Relaxed structures: Fm-3m KF(100) on P4/n SrBr2(001)

9 cells of KF(100) on 1 of SrBr2(001), with [01-1] along [100]; the film is strained by +3.6% and +3.6% in the plane and −1.1% along its normal. The learned potential PET-MAD placed the film on the substrate, for up to three pairs of terminations. DFT then relaxed up to 6 Å on each side of the interface, with the rest of the substrate held and the rest of the film rigid, and the same atoms of each slab alone.

The interface (60 Br, 63 F, 63 K and 30 Sr atoms), relaxed in r2SCAN+rVV10:
216
Lattice="11.5981 0 0 0 11.5981 0 0 0 53.76" pbc="T T F"
Br 5.801 5.802 7.3
Br 10.686 3.169 8.549
Br 2.405 4.818 8.52
Br 9.191 6.784 8.514
Br 0.916 8.433 8.554
Sr 7.628 4.191 9.135
Sr 3.972 7.41 9.136
Sr 1.851 1.99 9.479
Sr 9.742 9.612 9.486
Sr 0 5.803 10.083
Br 8.168 1.005 10.156
Br 4.79 2.443 10.216
Br 6.806 9.158 10.217
Br 3.433 10.596 10.154
Br 0.001 -0.001 10.844
Br 5.799 5.8 10.988
Br 9.154 4.769 11.819
Br 2.442 6.83 11.822
Sr 5.798 0.004 11.947
Br 0.994 3.408 11.975
Br 10.605 8.193 11.978
Sr 9.836 1.864 12.713
Sr 1.763 9.741 12.714
Sr 3.95 4.086 12.766
Sr 7.644 7.516 12.769
Br 3.352 1.089 13.605
Br 6.888 2.447 13.605
Br 4.71 9.151 13.605
Br 8.246 10.509 13.605
Br 0 0 14.508
Br 5.799 5.799 14.508
Br 10.509 3.352 15.411
Br 2.447 4.71 15.411
Br 9.151 6.888 15.411
Br 1.089 8.246 15.411
Sr 1.881 1.719 16.29
Sr 7.518 3.919 16.29
Sr 4.08 7.68 16.29
Sr 9.717 9.879 16.29
Sr 0 5.799 17.047
Br 8.212 1.022 17.295
Br 4.777 2.413 17.295
Br 6.821 9.185 17.295
Br 3.386 10.576 17.295
Br 0 0 18.051
Br 5.799 5.799 18.051
Br 1.022 3.386 18.807
Br 9.185 4.777 18.807
Br 2.413 6.821 18.807
Br 10.576 8.212 18.807
Sr 5.799 0 19.055
Sr 9.879 1.881 19.812
Sr 3.919 4.08 19.812
Sr 7.68 7.518 19.812
Sr 1.719 9.717 19.812
Br 3.352 1.089 20.691
Br 6.888 2.447 20.691
Br 4.71 9.151 20.691
Br 8.246 10.509 20.691
Br 0 0 21.594
Br 5.799 5.799 21.594
Br 10.509 3.352 22.497
Br 2.447 4.71 22.497
Br 9.151 6.888 22.497
Br 1.089 8.246 22.497
Sr 1.884 1.765 23.315
Sr 9.71 9.834 23.322
Sr 7.499 3.97 23.423
Sr 4.103 7.63 23.414
Sr 11.588 5.791 24.145
Br 8.193 1.015 24.186
Br 3.426 10.609 24.157
Br 4.772 2.479 24.297
Br 6.811 9.146 24.265
Br 0.013 11.588 24.965
Br 5.794 5.796 25.42
Br 9.253 4.732 25.943
Br 2.34 6.809 25.941
Br 10.56 8.225 25.915
Sr 5.794 0.029 25.952
Br 1.025 3.33 25.951
Sr 1.844 9.852 26.638
Sr 9.808 1.681 26.684
Sr 3.917 3.896 27.026
Sr 7.626 7.733 26.989
Br 4.757 9.019 27.56
Br 8.191 10.708 27.561
Br 3.439 0.906 27.672
Br 6.864 2.563 27.664
Br 0.015 11.406 28.44
F 7.465 7.349 29.241
F 3.69 4.379 29.272
K 5.255 6.205 30.37
K 1.04 2.021 30.645
K 5.163 2.2 30.559
K 9.123 5.947 30.646
K 1.221 6.21 30.582
K 9.148 10.145 30.625
K 4.903 10.231 30.599
F 11.037 4.176 30.746
K 8.733 2.27 30.8
F 3.166 8.036 30.817
F 10.95 8.021 30.834
F 6.942 0.268 30.902
F 6.993 4.277 30.898
K 1.276 9.93 30.919
F 3.058 0.358 30.986
F 10.585 0.575 31.151
F 5.051 2.308 33.34
K 10.903 4.148 33.331
F 1.291 6.06 33.298
F 5.098 6.145 33.287
F 8.939 6.154 33.335
F 5.136 9.922 33.335
K 3.181 0.344 33.445
K 7.033 0.309 33.393
F 1.289 2.314 33.369
F 8.905 2.306 33.437
K 3.189 4.192 33.417
K 7.002 4.208 33.397
K 3.188 8.037 33.365
K 7.031 8.041 33.429
K 10.894 8.018 33.38
F 8.92 9.895 33.357
K 10.876 0.33 33.51
F 1.223 9.968 33.453
F 3.167 0.314 36.005
F 7.033 0.314 36.005
F 10.899 0.314 36.005
K 1.234 2.247 36.005
K 5.1 2.247 36.005
K 8.966 2.247 36.005
F 3.167 4.18 36.005
F 7.033 4.18 36.005
F 10.899 4.18 36.005
K 1.234 6.113 36.005
K 5.1 6.113 36.005
K 8.966 6.113 36.005
F 3.167 8.046 36.005
F 7.033 8.046 36.005
F 10.899 8.046 36.005
K 1.234 9.979 36.005
K 5.1 9.979 36.005
K 8.966 9.979 36.005
K 3.167 0.314 38.614
K 7.033 0.314 38.614
K 10.899 0.314 38.614
F 1.234 2.247 38.614
F 5.1 2.247 38.614
F 8.966 2.247 38.614
K 3.167 4.18 38.614
K 7.033 4.18 38.614
K 10.899 4.18 38.614
F 1.234 6.113 38.614
F 5.1 6.113 38.614
F 8.966 6.113 38.614
K 3.167 8.046 38.614
K 7.033 8.046 38.614
K 10.899 8.046 38.614
F 1.234 9.979 38.614
F 5.1 9.979 38.614
F 8.966 9.979 38.614
F 3.167 0.314 41.222
F 7.033 0.314 41.222
F 10.899 0.314 41.222
K 1.234 2.247 41.222
K 5.1 2.247 41.222
K 8.966 2.247 41.222
F 3.167 4.18 41.222
F 7.033 4.18 41.222
F 10.899 4.18 41.222
K 1.234 6.113 41.222
K 5.1 6.113 41.222
K 8.966 6.113 41.222
F 3.167 8.046 41.222
F 7.033 8.046 41.222
F 10.899 8.046 41.222
K 1.234 9.979 41.222
K 5.1 9.979 41.222
K 8.966 9.979 41.222
K 3.177 0.322 43.837
K 7.043 0.322 43.837
K 10.909 0.322 43.837
F 1.232 2.249 43.849
F 5.098 2.249 43.849
F 8.964 2.249 43.849
K 3.177 4.188 43.837
K 7.043 4.188 43.837
K 10.909 4.188 43.837
F 1.232 6.115 43.849
F 5.098 6.115 43.849
F 8.964 6.115 43.849
K 3.177 8.054 43.837
K 7.043 8.054 43.837
K 10.909 8.054 43.837
F 1.232 9.981 43.849
F 5.098 9.981 43.849
F 8.964 9.981 43.849
F 3.167 0.312 46.429
F 7.033 0.312 46.429
F 10.899 0.312 46.429
K 1.234 2.247 46.449
K 5.1 2.247 46.449
K 8.966 2.247 46.449
F 3.167 4.178 46.429
F 7.033 4.178 46.429
F 10.899 4.178 46.429
K 1.234 6.113 46.449
K 5.1 6.113 46.449
K 8.966 6.113 46.449
F 3.167 8.044 46.429
F 7.033 8.044 46.429
F 10.899 8.044 46.429
K 1.234 9.979 46.449
K 5.1 9.979 46.449
K 8.966 9.979 46.449

The strained slab of Fm-3m KF(100) alone (63 F and 63 K atoms), relaxed in r2SCAN+rVV10:
126
Lattice="11.5981 0 0 0 11.5981 0 0 0 28.8" pbc="T T F"
F 3.174 0.308 6.585
F 7.036 0.303 6.584
F 10.907 0.299 6.582
K 1.236 2.241 6.563
K 5.1 2.241 6.565
K 8.96 2.239 6.561
F 3.171 4.172 6.582
F 7.034 4.169 6.585
F 10.899 4.171 6.583
K 1.237 6.104 6.567
K 5.104 6.108 6.561
K 8.974 6.101 6.568
F 3.168 8.036 6.583
F 7.034 8.037 6.581
F 10.898 8.032 6.585
K 1.237 9.967 6.56
K 5.101 9.973 6.568
K 8.966 9.967 6.563
K 3.169 0.31 9.181
K 7.036 0.306 9.182
K 10.902 0.307 9.18
F 1.234 2.244 9.169
F 5.098 2.244 9.171
F 8.968 2.239 9.168
K 3.168 4.173 9.183
K 7.033 4.174 9.182
K 10.903 4.174 9.183
F 1.235 6.106 9.171
F 5.099 6.108 9.169
F 8.966 6.108 9.173
K 3.169 8.039 9.182
K 7.034 8.041 9.179
K 10.9 8.041 9.182
F 1.235 9.973 9.169
F 5.101 9.973 9.17
F 8.964 9.974 9.169
F 3.17 0.306 11.797
F 7.036 0.306 11.797
F 10.902 0.306 11.797
K 1.237 2.239 11.797
K 5.103 2.239 11.797
K 8.969 2.239 11.797
F 3.17 4.172 11.797
F 7.036 4.172 11.797
F 10.902 4.172 11.797
K 1.237 6.105 11.797
K 5.103 6.105 11.797
K 8.969 6.105 11.797
F 3.17 8.038 11.797
F 7.036 8.038 11.797
F 10.902 8.038 11.797
K 1.237 9.971 11.797
K 5.103 9.971 11.797
K 8.969 9.971 11.797
K 3.17 0.306 14.406
K 7.036 0.306 14.406
K 10.902 0.306 14.406
F 1.237 2.239 14.406
F 5.103 2.239 14.406
F 8.969 2.239 14.406
K 3.17 4.172 14.406
K 7.036 4.172 14.406
K 10.902 4.172 14.406
F 1.237 6.105 14.406
F 5.103 6.105 14.406
F 8.969 6.105 14.406
K 3.17 8.038 14.406
K 7.036 8.038 14.406
K 10.902 8.038 14.406
F 1.237 9.971 14.406
F 5.103 9.971 14.406
F 8.969 9.971 14.406
F 3.17 0.306 17.014
F 7.036 0.306 17.014
F 10.902 0.306 17.014
K 1.237 2.239 17.014
K 5.103 2.239 17.014
K 8.969 2.239 17.014
F 3.17 4.172 17.014
F 7.036 4.172 17.014
F 10.902 4.172 17.014
K 1.237 6.105 17.014
K 5.103 6.105 17.014
K 8.969 6.105 17.014
F 3.17 8.038 17.014
F 7.036 8.038 17.014
F 10.902 8.038 17.014
K 1.237 9.971 17.014
K 5.103 9.971 17.014
K 8.969 9.971 17.014
K 3.18 0.314 19.628
K 7.046 0.314 19.628
K 10.912 0.314 19.628
F 1.234 2.241 19.641
F 5.101 2.241 19.641
F 8.967 2.241 19.641
K 3.18 4.18 19.628
K 7.046 4.18 19.628
K 10.912 4.18 19.628
F 1.234 6.107 19.641
F 5.101 6.107 19.641
F 8.967 6.107 19.641
K 3.18 8.046 19.628
K 7.046 8.046 19.628
K 10.912 8.046 19.628
F 1.234 9.973 19.641
F 5.101 9.973 19.641
F 8.967 9.973 19.641
F 3.17 0.304 22.221
F 7.035 0.304 22.221
F 10.902 0.304 22.221
K 1.237 2.239 22.24
K 5.103 2.239 22.24
K 8.969 2.239 22.24
F 3.17 4.17 22.221
F 7.035 4.17 22.221
F 10.902 4.17 22.221
K 1.237 6.105 22.24
K 5.103 6.105 22.24
K 8.969 6.105 22.24
F 3.17 8.036 22.221
F 7.035 8.036 22.221
F 10.902 8.036 22.221
K 1.237 9.971 22.24
K 5.103 9.971 22.24
K 8.969 9.971 22.24
